Relaxed structures: Im-3m Ta(111) on P63mc CdS(10-10)

3 cells of Ta(111) on 2 of CdS(10-10), with [11-2] along [1-21-3]; the film is strained by +2.9% and −3.2% in the plane and +0.4% along its normal. The learned potential PET-MAD placed the film on the substrate, for up to three pairs of terminations. DFT then relaxed up to 6 Å on each side of the interface, with the rest of the substrate held and the rest of the film rigid, and the same atoms of each slab alone.

The interface (Cd24S24Ta39), relaxed in r2SCAN+rVV10:
87
Lattice="4.1492 6.7608 0 -4.1492 6.7608 0 0 0 44.8" pbc="T T F"
S -2.075 4.019 6.567
S 2.075 4.019 6.567
Cd -2.071 6.305 7.318
Cd 2.078 6.305 7.318
Cd 0 3.365 7.807
Cd 0 10.125 7.807
S 0.002 0.775 7.955
S 0.002 7.536 7.955
S 0 4.176 10.272
S 0 10.937 10.272
Cd 0 6.713 10.375
Cd 0 13.474 10.375
Cd -2.075 3.383 11.499
Cd 2.075 3.383 11.499
S -2.075 7.603 11.499
S 2.075 7.603 11.499
S -2.075 4.223 13.894
S 2.075 4.223 13.894
Cd -2.075 6.763 13.894
Cd 2.075 6.763 13.894
S 0 0.842 15.092
Cd 0 3.383 15.092
S 0 7.603 15.092
Cd 0 10.144 15.092
Cd 0 0.003 17.488
S 0 4.223 17.488
Cd 0 6.764 17.488
S 0 10.984 17.488
Cd -2.075 3.383 18.686
Cd 2.075 3.383 18.686
S -2.075 7.603 18.686
S 2.075 7.603 18.686
S -2.075 4.223 21.081
S 2.075 4.223 21.081
Cd -2.075 6.763 21.081
Cd 2.075 6.763 21.081
S -0.003 1.042 22.101
Cd 0.025 9.986 22.162
Cd 0.031 3.581 22.403
S 0.04 7.442 22.369
Cd 3.414 7.04 24.337
S -1.033 9.913 24.522
S -0.941 4.504 24.59
Cd 0.002 6.969 24.966
Cd 0.762 11.581 25.34
Cd 1.865 4.824 26.091
S -2.569 7.926 26.493
S 2.014 8.842 26.667
Ta -0.559 9.215 26.954
Ta -0.889 4.75 27.098
Ta 3.607 6.973 27.163
Ta 0.733 6.944 27.936
Ta 0.638 2.678 28.11
Ta 0.706 11.448 28.196
Ta -1.996 7.003 28.84
Ta 2.155 4.763 28.981
Ta 2.089 9.222 29.091
Ta -0.663 4.741 29.907
Ta -0.653 9.226 29.91
Ta 3.524 6.996 29.959
Ta 0.776 2.504 30.909
Ta 0.75 6.987 30.892
Ta 0.753 11.488 30.946
Ta -1.983 6.982 31.831
Ta 2.131 4.744 31.881
Ta 2.14 9.233 31.913
Ta -0.66 4.731 32.818
Ta 3.489 6.984 32.818
Ta -0.66 9.238 32.818
Ta 0.74 2.477 33.774
Ta 0.74 6.984 33.774
Ta 0.74 11.491 33.774
Ta 2.131 4.729 34.739
Ta -2.018 6.983 34.739
Ta 2.131 9.236 34.739
Ta -0.618 4.73 35.642
Ta 3.531 6.983 35.642
Ta -0.618 9.237 35.642
Ta 0.774 2.473 36.752
Ta 0.775 6.98 36.752
Ta 0.775 11.487 36.752
Ta 2.174 4.724 37.504
Ta -1.975 6.978 37.504
Ta 2.174 9.231 37.504
Ta -0.565 4.728 38.25
Ta 3.584 6.981 38.25
Ta -0.565 9.235 38.25

The strained slab of Im-3m Ta(111) alone (Ta39), relaxed in r2SCAN+rVV10:
39
Lattice="4.1492 6.7608 0 -4.1492 6.7608 0 0 0 24" pbc="T T F"
Ta -0.637 4.718 6.594
Ta 3.512 6.972 6.594
Ta -0.637 9.225 6.594
Ta 0.751 2.464 7.303
Ta 0.751 6.971 7.303
Ta 0.751 11.478 7.303
Ta 2.111 4.717 8.084
Ta -2.038 6.97 8.084
Ta 2.111 9.224 8.084
Ta -0.627 4.716 9.195
Ta 3.522 6.97 9.195
Ta -0.627 9.223 9.195
Ta 0.779 2.463 10.1
Ta 0.779 6.97 10.1
Ta 0.779 11.477 10.1
Ta 2.154 4.716 11.023
Ta -1.995 6.969 11.023
Ta 2.154 9.223 11.023
Ta -0.607 4.716 11.998
Ta 3.542 6.969 11.998
Ta -0.607 9.223 11.998
Ta 0.793 2.462 12.953
Ta 0.793 6.969 12.953
Ta 0.793 11.476 12.953
Ta 2.184 4.714 13.918
Ta -1.965 6.968 13.918
Ta 2.184 9.221 13.918
Ta -0.565 4.715 14.821
Ta 3.584 6.968 14.821
Ta -0.565 9.222 14.821
Ta 0.827 2.458 15.931
Ta 0.828 6.965 15.931
Ta 0.828 11.472 15.931
Ta 2.227 4.709 16.683
Ta -1.922 6.963 16.683
Ta 2.227 9.216 16.683
Ta -0.512 4.713 17.429
Ta 3.637 6.966 17.429
Ta -0.512 9.22 17.429
